Relaxed structures: P63/mmc C(0001) on Fm-3m K2Se(111)

19 cells of C(0001) on 4 of K2Se(111), with [7-810] along [10-1]; the film is strained by +0.9% and +0.9% in the plane and +0.3% along its normal. The learned potential PET-MAD placed the film on the substrate, for up to three pairs of terminations. DFT then relaxed up to 6 Å on each side of the interface, with the rest of the substrate held and the rest of the film rigid, and the same atoms of each slab alone.

The strained slab of P63/mmc C(0001) alone (C152), relaxed in r2SCAN+rVV10:
152
Lattice="10.7991 0 0 -5.3996 9.3523 0 0 0 24" pbc="T T F"
C 9.922 0.232 6.943
C 0.548 0.394 6.944
C 3.387 0.721 6.943
C 4.81 0.882 6.94
C 7.649 1.212 6.942
C 9.07 1.377 6.944
C 1.113 1.709 6.942
C 2.537 1.865 6.944
C 5.376 2.197 6.941
C 6.8 2.36 6.944
C -1.161 2.688 6.944
C 0.261 2.855 6.943
C 3.102 3.179 6.944
C 4.525 3.346 6.946
C 7.366 3.674 6.942
C -2.009 3.837 6.943
C 0.825 4.17 6.943
C 2.251 4.328 6.944
C 5.092 4.661 6.943
C 6.517 4.824 6.943
C -1.444 5.151 6.942
C -0.021 5.319 6.942
C 2.819 5.645 6.942
C 4.244 5.811 6.942
C 7.082 6.139 6.944
C -2.293 6.3 6.944
C 0.543 6.632 6.942
C 1.966 6.793 6.943
C 4.808 7.126 6.942
C 6.231 7.286 6.943
C -1.725 7.614 6.944
C -0.304 7.778 6.945
C 2.534 8.107 6.943
C 3.956 8.27 6.944
C -4.001 8.599 6.941
C -2.577 8.759 6.942
C 0.263 9.089 6.945
C 1.683 9.253 6.943
C 8.528 0.132 10.338
C 9.952 0.293 10.342
C 1.99 0.624 10.345
C 3.414 0.786 10.339
C 6.256 1.115 10.344
C 7.679 1.28 10.339
C -0.282 1.608 10.34
C 1.141 1.772 10.34
C 3.98 2.099 10.338
C 5.403 2.261 10.342
C 8.245 2.595 10.341
C -1.132 2.756 10.344
C 1.708 3.085 10.342
C 3.131 3.247 10.341
C 5.969 3.574 10.342
C 7.392 3.741 10.339
C -0.567 4.069 10.339
C 0.856 4.232 10.343
C 3.697 4.561 10.338
C 5.12 4.722 10.344
C -2.841 5.055 10.342
C -1.417 5.216 10.34
C 1.423 5.546 10.345
C 2.847 5.709 10.338
C 5.684 6.037 10.342
C 7.107 6.202 10.341
C -0.85 6.529 10.338
C 0.573 6.693 10.342
C 3.411 7.023 10.34
C 4.834 7.185 10.344
C -3.124 7.515 10.341
C -1.702 7.676 10.341
C 1.138 8.007 10.344
C 2.561 8.171 10.339
C 5.402 8.497 10.341
C -3.974 8.662 10.34
C -1.135 8.99 10.339
C 0.288 9.155 10.343
C 9.956 0.273 13.739
C 0.578 0.437 13.738
C 3.42 0.765 13.739
C 4.841 0.929 13.738
C 7.683 1.257 13.739
C 9.103 1.421 13.738
C 1.146 1.75 13.739
C 2.567 1.914 13.738
C 5.409 2.242 13.739
C 6.83 2.406 13.738
C -1.127 2.734 13.739
C 0.294 2.898 13.738
C 3.136 3.226 13.739
C 4.556 3.39 13.738
C 7.398 3.719 13.739
C -1.98 3.883 13.738
C 0.862 4.211 13.739
C 2.283 4.375 13.738
C 5.125 4.703 13.739
C 6.546 4.867 13.738
C -1.411 5.195 13.739
C 0.009 5.359 13.738
C 2.851 5.687 13.739
C 4.272 5.851 13.738
C 7.114 6.18 13.739
C -2.264 6.344 13.738
C 0.578 6.672 13.739
C 1.999 6.836 13.738
C 4.841 7.164 13.739
C 6.262 7.328 13.738
C -1.696 7.656 13.739
C -0.275 7.82 13.738
C 2.567 8.149 13.739
C 3.988 8.313 13.738
C -3.969 8.641 13.739
C -2.548 8.805 13.738
C 0.294 9.133 13.739
C 1.715 9.297 13.738
C 8.532 0.072 17.244
C 9.952 0.236 17.244
C 1.995 0.565 17.244
C 3.416 0.729 17.244
C 6.258 1.057 17.244
C 7.679 1.221 17.244
C -0.278 1.549 17.244
C 1.143 1.713 17.244
C 3.985 2.041 17.244
C 5.405 2.205 17.244
C 8.247 2.534 17.244
C -1.131 2.697 17.244
C 1.711 3.026 17.244
C 3.132 3.19 17.244
C 5.974 3.518 17.244
C 7.395 3.682 17.244
C -0.562 4.01 17.244
C 0.858 4.174 17.244
C 3.7 4.502 17.244
C 5.121 4.666 17.244
C -2.836 4.995 17.244
C -1.415 5.159 17.244
C 1.427 5.487 17.244
C 2.848 5.651 17.244
C 5.69 5.979 17.244
C 7.111 6.143 17.244
C -0.847 6.471 17.244
C 0.574 6.635 17.244
C 3.416 6.964 17.244
C 4.837 7.128 17.244
C -3.12 7.456 17.244
C -1.699 7.62 17.244
C 1.143 7.948 17.244
C 2.564 8.112 17.244
C 5.406 8.44 17.244
C -3.973 8.604 17.244
C -1.131 8.932 17.244
C 0.29 9.097 17.244
